Relaxed surfaces of Pt13Cu2Ni3 (Cmmm)

Miller indices refer to the conventional cell with roughly a = 11.6 Å, b = 3.9 Å, c = 11.4 Å. A slab's termination, or an adsorbate's site, needn't be the most stable one. Unless it was free, the lattice is the bulk crystal's, which may come from another functional.

A (313) slab (8 Cu, 12 Ni and 52 Pt atoms, net moment 19.5 μB), relaxed in RPBE:
72
Lattice="8.3313 0 0 0.0031 14.2248 0 0 0 21.1614" pbc="T T F"
Pt 2.781 0.012 7.142
Pt 0.019 0.015 7.17
Pt 5.542 0.021 7.193
Pt 1.393 2.456 7.193
Pt 4.15 2.463 7.2
Pt 6.96 2.457 7.207
Pt 0.016 4.819 7.214
Cu 2.767 4.82 7.21
Cu 5.564 4.844 7.187
Pt 1.399 7.231 7.236
Pt 4.172 7.233 7.235
Pt 6.939 7.227 7.238
Ni 1.402 11.927 7.238
Ni 4.168 11.929 7.248
Ni 6.938 11.925 7.247
Pt 0.005 9.687 7.277
Pt 2.778 9.681 7.274
Pt 5.558 9.68 7.275
Pt 5.555 3.244 9.444
Cu 2.754 3.254 9.399
Pt 4.151 5.61 9.423
Ni 1.394 10.345 9.432
Ni 4.167 10.348 9.437
Ni 6.948 10.344 9.441
Pt 2.785 12.613 9.369
Pt 5.562 12.593 9.377
Pt 8.331 12.599 9.352
Pt 1.378 0.899 9.481
Pt 4.172 0.872 9.509
Pt 6.962 0.884 9.527
Cu 0.026 3.234 9.452
Pt 1.408 5.608 9.475
Pt 6.944 5.616 9.484
Pt 2.786 8.103 9.582
Pt 5.558 8.112 9.591
Pt 8.328 8.103 9.597
Pt 1.372 3.995 11.635
Pt 0.009 11.002 11.564
Pt 2.779 10.993 11.57
Pt 5.552 11.001 11.58
Pt 2.779 1.636 11.718
Cu 8.308 1.646 11.709
Pt 4.162 4.008 11.652
Pt 6.957 3.98 11.68
Ni 1.39 8.76 11.72
Ni 4.171 8.756 11.724
Ni 6.944 8.759 11.73
Pt 1.393 13.488 11.677
Pt 4.186 13.494 11.738
Pt 6.929 13.496 11.687
Cu 5.58 1.626 11.762
Pt 0.007 6.505 11.81
Pt 2.775 6.511 11.785
Pt 5.553 6.492 11.792
Pt 8.319 0.06 13.948
Ni 1.399 7.18 13.914
Ni 4.169 7.175 13.914
Ni 6.935 7.177 13.923
Pt 2.779 9.424 13.886
Pt 5.559 9.423 13.887
Pt 8.332 9.418 13.884
Pt 1.398 11.877 13.923
Pt 4.166 11.871 13.926
Pt 6.939 11.873 13.926
Cu 2.77 0.035 13.974
Cu 5.567 0.06 13.951
Pt 1.375 2.423 13.954
Pt 4.185 2.416 13.962
Pt 6.942 2.423 13.968
Pt 2.793 4.859 13.969
Pt 5.553 4.867 14.02
Pt 8.315 4.864 13.991

A (313) slab with O added as an adsorbate (8 Cu, 12 Ni, 1 O and 52 Pt atoms, net moment 17.9 μB), relaxed in RPBE with the first 36 atoms held:
73
Lattice="8.3313 0 0 0.0031 14.2248 0 0 0 21.1614" pbc="T T F"
Pt 0.019 0.015 5.92
Pt 2.781 0.012 5.892
Pt 5.542 0.021 5.943
Pt 1.393 2.456 5.943
Pt 4.15 2.463 5.95
Cu 5.564 4.844 5.937
Pt 6.96 2.457 5.957
Pt 0.016 4.819 5.964
Cu 2.767 4.82 5.96
Pt 1.399 7.231 5.986
Pt 4.172 7.233 5.985
Pt 6.939 7.227 5.988
Pt 0.005 9.687 6.027
Pt 2.778 9.681 6.024
Pt 5.558 9.68 6.025
Ni 1.402 11.927 5.988
Ni 4.168 11.929 5.998
Ni 6.938 11.925 5.997
Cu 2.754 3.254 8.149
Pt 2.785 12.613 8.119
Pt 5.562 12.593 8.127
Pt 8.331 12.599 8.102
Pt 1.378 0.899 8.231
Cu 0.026 3.234 8.202
Pt 5.555 3.244 8.194
Pt 1.408 5.608 8.225
Pt 4.151 5.61 8.173
Pt 6.944 5.616 8.234
Ni 1.394 10.345 8.182
Ni 4.167 10.348 8.187
Ni 6.948 10.344 8.191
Pt 4.172 0.872 8.259
Pt 6.962 0.884 8.277
Pt 2.786 8.103 8.332
Pt 5.558 8.112 8.341
Pt 8.328 8.103 8.347
Pt 0.009 10.996 10.312
Pt 2.777 10.977 10.347
Pt 5.547 10.998 10.325
Pt 1.366 3.993 10.376
Pt 4.163 4.004 10.396
Pt 6.952 3.986 10.428
Pt 1.391 13.487 10.423
Pt 6.928 13.497 10.434
Pt 2.777 1.633 10.463
Cu 5.58 1.624 10.508
Cu 8.303 1.646 10.456
Pt 2.772 6.501 10.524
Ni 1.392 8.754 10.481
Ni 4.168 8.752 10.481
Ni 6.94 8.753 10.473
Pt 4.185 13.494 10.481
Pt 0.013 6.513 10.59
Pt 5.539 6.501 10.576
Pt 5.589 9.441 12.631
Pt 8.298 9.435 12.627
Cu 2.767 0.037 12.728
Cu 5.569 0.053 12.706
Pt 8.308 0.054 12.696
Pt 1.364 2.399 12.701
Pt 4.188 2.388 12.71
Pt 6.936 2.413 12.719
Pt 2.785 4.776 12.694
Pt 8.303 4.836 12.742
Ni 1.384 7.13 12.743
Ni 4.164 7.137 12.745
Ni 6.933 7.162 12.684
Pt 2.783 9.529 12.717
Pt 1.394 11.894 12.671
Pt 4.167 11.894 12.671
Pt 6.935 11.884 12.675
Pt 5.551 4.839 12.773
O 2.768 7.796 13.78

A (313) slab with O added as an adsorbate (8 Cu, 12 Ni, 1 O and 52 Pt atoms, net moment 18.4 μB), relaxed in RPBE with the first 36 atoms held:
73
Lattice="8.3313 0 0 0.0031 14.2248 0 0 0 21.1614" pbc="T T F"
Pt 0.019 0.015 5.92
Pt 2.781 0.012 5.892
Pt 5.542 0.021 5.943
Pt 1.393 2.456 5.943
Pt 4.15 2.463 5.95
Cu 5.564 4.844 5.937
Pt 6.96 2.457 5.957
Pt 0.016 4.819 5.964
Cu 2.767 4.82 5.96
Pt 1.399 7.231 5.986
Pt 4.172 7.233 5.985
Pt 6.939 7.227 5.988
Pt 0.005 9.687 6.027
Pt 2.778 9.681 6.024
Pt 5.558 9.68 6.025
Ni 1.402 11.927 5.988
Ni 4.168 11.929 5.998
Ni 6.938 11.925 5.997
Cu 2.754 3.254 8.149
Pt 2.785 12.613 8.119
Pt 5.562 12.593 8.127
Pt 8.331 12.599 8.102
Pt 1.378 0.899 8.231
Cu 0.026 3.234 8.202
Pt 5.555 3.244 8.194
Pt 1.408 5.608 8.225
Pt 4.151 5.61 8.173
Pt 6.944 5.616 8.234
Ni 1.394 10.345 8.182
Ni 4.167 10.348 8.187
Ni 6.948 10.344 8.191
Pt 4.172 0.872 8.259
Pt 6.962 0.884 8.277
Pt 2.786 8.103 8.332
Pt 5.558 8.112 8.341
Pt 8.328 8.103 8.347
Pt 0.01 11 10.313
Pt 2.78 10.991 10.318
Pt 5.553 11.003 10.321
Pt 1.373 3.999 10.368
Pt 4.166 4.017 10.41
Pt 6.952 3.99 10.445
Pt 1.396 13.487 10.427
Pt 6.931 13.498 10.435
Pt 2.784 1.636 10.467
Cu 5.583 1.627 10.503
Cu 8.308 1.649 10.456
Pt 5.553 6.481 10.524
Ni 1.393 8.76 10.465
Ni 4.179 8.751 10.478
Ni 6.939 8.754 10.484
Pt 4.189 13.495 10.485
Pt 2.783 6.522 10.564
Pt 8.329 6.519 10.586
Pt 0.009 9.417 12.63
Pt 2.779 9.421 12.632
Pt 5.563 9.48 12.621
Cu 2.764 0.022 12.724
Cu 5.565 0.049 12.702
Pt 8.323 0.047 12.695
Pt 1.374 2.397 12.701
Pt 4.189 2.399 12.703
Pt 6.941 2.401 12.719
Pt 0.016 4.829 12.733
Pt 2.754 4.821 12.713
Ni 1.398 7.175 12.678
Pt 1.396 11.864 12.676
Pt 4.157 11.879 12.678
Pt 6.942 11.878 12.677
Ni 4.173 7.171 12.767
Ni 6.942 7.169 12.763
Pt 5.532 4.777 12.889
O 5.561 6.569 13.86

A (313) slab with OH added as an adsorbate (8 Cu, 1 H, 12 Ni, 1 O and 52 Pt atoms, net moment 19.1 μB), relaxed in RPBE with the first 36 atoms held:
74
Lattice="8.3313 0 0 0.0031 14.2248 0 0 0 21.1614" pbc="T T F"
Pt 0.019 0.015 5.92
Pt 2.781 0.012 5.892
Pt 5.542 0.021 5.943
Pt 1.393 2.456 5.943
Pt 4.15 2.463 5.95
Cu 5.564 4.844 5.937
Pt 6.96 2.457 5.957
Pt 0.016 4.819 5.964
Cu 2.767 4.82 5.96
Pt 1.399 7.231 5.986
Pt 4.172 7.233 5.985
Pt 6.939 7.227 5.988
Pt 0.005 9.687 6.027
Pt 2.778 9.681 6.024
Pt 5.558 9.68 6.025
Ni 1.402 11.927 5.988
Ni 4.168 11.929 5.998
Ni 6.938 11.925 5.997
Cu 2.754 3.254 8.149
Pt 2.785 12.613 8.119
Pt 5.562 12.593 8.127
Pt 8.331 12.599 8.102
Pt 1.378 0.899 8.231
Cu 0.026 3.234 8.202
Pt 5.555 3.244 8.194
Pt 1.408 5.608 8.225
Pt 4.151 5.61 8.173
Pt 6.944 5.616 8.234
Ni 1.394 10.345 8.182
Ni 4.167 10.348 8.187
Ni 6.948 10.344 8.191
Pt 4.172 0.872 8.259
Pt 6.962 0.884 8.277
Pt 2.786 8.103 8.332
Pt 5.558 8.112 8.341
Pt 8.328 8.103 8.347
Pt 0.007 11.005 10.312
Pt 5.55 11.006 10.327
Pt 1.368 4 10.376
Pt 4.164 4.01 10.394
Pt 6.953 3.983 10.426
Pt 2.778 10.974 10.352
Pt 1.393 13.493 10.419
Pt 6.929 13.501 10.436
Pt 2.779 1.639 10.464
Cu 5.582 1.626 10.507
Cu 8.307 1.648 10.455
Ni 1.383 8.753 10.47
Ni 4.175 8.75 10.473
Ni 6.94 8.755 10.471
Pt 4.186 13.5 10.476
Pt 0.014 6.512 10.586
Pt 2.774 6.523 10.565
Pt 5.541 6.501 10.571
Pt 2.773 9.527 12.629
Pt 5.58 9.455 12.626
Pt 8.302 9.451 12.622
Cu 2.772 0.046 12.732
Cu 5.568 0.059 12.712
Pt 8.317 0.062 12.7
Pt 1.369 2.401 12.703
Pt 4.194 2.388 12.712
Pt 6.94 2.411 12.718
Pt 2.791 4.775 12.681
Pt 8.305 4.833 12.745
Ni 1.298 7.138 12.737
Ni 4.253 7.141 12.738
Ni 6.936 7.172 12.687
Pt 1.393 11.92 12.671
Pt 4.178 11.923 12.679
Pt 6.936 11.898 12.686
Pt 5.557 4.834 12.773
O 2.773 7.741 13.978
H 2.776 7.914 14.934

A (313) slab with OH added as an adsorbate (8 Cu, 1 H, 12 Ni, 1 O and 52 Pt atoms, net moment 19 μB), relaxed in RPBE with the first 36 atoms held:
74
Lattice="8.3313 0 0 0.0031 14.2248 0 0 0 21.1614" pbc="T T F"
Pt 0.019 0.015 5.92
Pt 2.781 0.012 5.892
Pt 5.542 0.021 5.943
Pt 1.393 2.456 5.943
Pt 4.15 2.463 5.95
Cu 5.564 4.844 5.937
Pt 6.96 2.457 5.957
Pt 0.016 4.819 5.964
Cu 2.767 4.82 5.96
Pt 1.399 7.231 5.986
Pt 4.172 7.233 5.985
Pt 6.939 7.227 5.988
Pt 0.005 9.687 6.027
Pt 2.778 9.681 6.024
Pt 5.558 9.68 6.025
Ni 1.402 11.927 5.988
Ni 4.168 11.929 5.998
Ni 6.938 11.925 5.997
Cu 2.754 3.254 8.149
Pt 2.785 12.613 8.119
Pt 5.562 12.593 8.127
Pt 8.331 12.599 8.102
Pt 1.378 0.899 8.231
Cu 0.026 3.234 8.202
Pt 5.555 3.244 8.194
Pt 1.408 5.608 8.225
Pt 4.151 5.61 8.173
Pt 6.944 5.616 8.234
Ni 1.394 10.345 8.182
Ni 4.167 10.348 8.187
Ni 6.948 10.344 8.191
Pt 4.172 0.872 8.259
Pt 6.962 0.884 8.277
Pt 2.786 8.103 8.332
Pt 5.558 8.112 8.341
Pt 8.328 8.103 8.347
Pt 0.006 11.001 10.312
Pt 2.778 11 10.307
Pt 5.55 11.002 10.327
Pt 1.362 3.996 10.371
Pt 4.166 4.003 10.388
Pt 6.953 3.988 10.426
Pt 1.39 13.492 10.424
Pt 6.928 13.495 10.436
Pt 2.777 1.635 10.462
Cu 5.585 1.623 10.506
Cu 8.302 1.645 10.456
Ni 1.388 8.756 10.467
Ni 4.17 8.752 10.471
Ni 6.94 8.755 10.474
Pt 4.186 13.5 10.485
Pt 0.023 6.527 10.614
Pt 2.773 6.514 10.552
Pt 5.532 6.512 10.597
Pt 5.56 9.425 12.63
Pt 8.318 9.422 12.627
Pt 2.77 9.512 12.58
Cu 2.767 0.024 12.732
Cu 5.571 0.039 12.713
Pt 8.309 0.042 12.701
Pt 1.362 2.379 12.7
Pt 4.196 2.361 12.707
Pt 6.937 2.4 12.718
Pt 2.793 4.73 12.66
Pt 8.305 4.826 12.738
Ni 6.931 7.166 12.699
Pt 1.388 11.894 12.674
Pt 4.173 11.894 12.68
Pt 6.932 11.866 12.681
Pt 5.554 4.827 12.768
Ni 1.408 7.147 12.788
Ni 4.143 7.149 12.795
O 2.768 7.231 14.231
H 2.761 8.03 14.789

A (313) slab with OH added as an adsorbate (8 Cu, 1 H, 12 Ni, 1 O and 52 Pt atoms, net moment 19 μB), relaxed in RPBE with the first 36 atoms held:
74
Lattice="8.3313 0 0 0.0031 14.2248 0 0 0 21.1614" pbc="T T F"
Pt 0.019 0.015 5.92
Pt 2.781 0.012 5.892
Pt 5.542 0.021 5.943
Pt 1.393 2.456 5.943
Pt 4.15 2.463 5.95
Cu 5.564 4.844 5.937
Pt 6.96 2.457 5.957
Pt 0.016 4.819 5.964
Cu 2.767 4.82 5.96
Pt 1.399 7.231 5.986
Pt 4.172 7.233 5.985
Pt 6.939 7.227 5.988
Pt 0.005 9.687 6.027
Pt 2.778 9.681 6.024
Pt 5.558 9.68 6.025
Ni 1.402 11.927 5.988
Ni 4.168 11.929 5.998
Ni 6.938 11.925 5.997
Cu 2.754 3.254 8.149
Pt 2.785 12.613 8.119
Pt 5.562 12.593 8.127
Pt 8.331 12.599 8.102
Pt 1.378 0.899 8.231
Cu 0.026 3.234 8.202
Pt 5.555 3.244 8.194
Pt 1.408 5.608 8.225
Pt 4.151 5.61 8.173
Pt 6.944 5.616 8.234
Ni 1.394 10.345 8.182
Ni 4.167 10.348 8.187
Ni 6.948 10.344 8.191
Pt 4.172 0.872 8.259
Pt 6.962 0.884 8.277
Pt 2.786 8.103 8.332
Pt 5.558 8.112 8.341
Pt 8.328 8.103 8.347
Pt 0.005 11.011 10.307
Pt 5.547 11.008 10.329
Pt 1.376 4.004 10.382
Pt 4.164 4.012 10.4
Pt 6.963 3.983 10.428
Pt 2.777 10.96 10.375
Pt 1.389 13.493 10.421
Pt 6.924 13.506 10.436
Pt 2.778 1.64 10.467
Cu 5.576 1.63 10.51
Cu 8.309 1.652 10.455
Pt 5.569 6.479 10.513
Ni 1.381 8.758 10.472
Ni 4.171 8.752 10.473
Ni 6.933 8.76 10.466
Pt 4.18 13.496 10.48
Pt 0.029 6.52 10.596
Pt 2.77 6.525 10.553
Ni 4.285 7.163 12.596
Pt 5.545 9.45 12.635
Pt 8.258 9.477 12.596
Cu 2.763 0.053 12.728
Cu 5.551 0.07 12.707
Pt 8.307 0.079 12.7
Pt 1.373 2.426 12.705
Pt 4.183 2.418 12.713
Pt 6.937 2.428 12.715
Pt 2.796 4.849 12.706
Pt 8.311 4.851 12.747
Ni 6.918 7.181 12.677
Pt 2.74 9.464 12.676
Pt 1.375 11.924 12.671
Pt 4.149 11.899 12.677
Pt 6.913 11.912 12.684
Pt 5.558 4.861 12.77
Ni 1.307 7.177 12.782
O 2.136 8.106 14.292
H 2.888 7.621 14.682
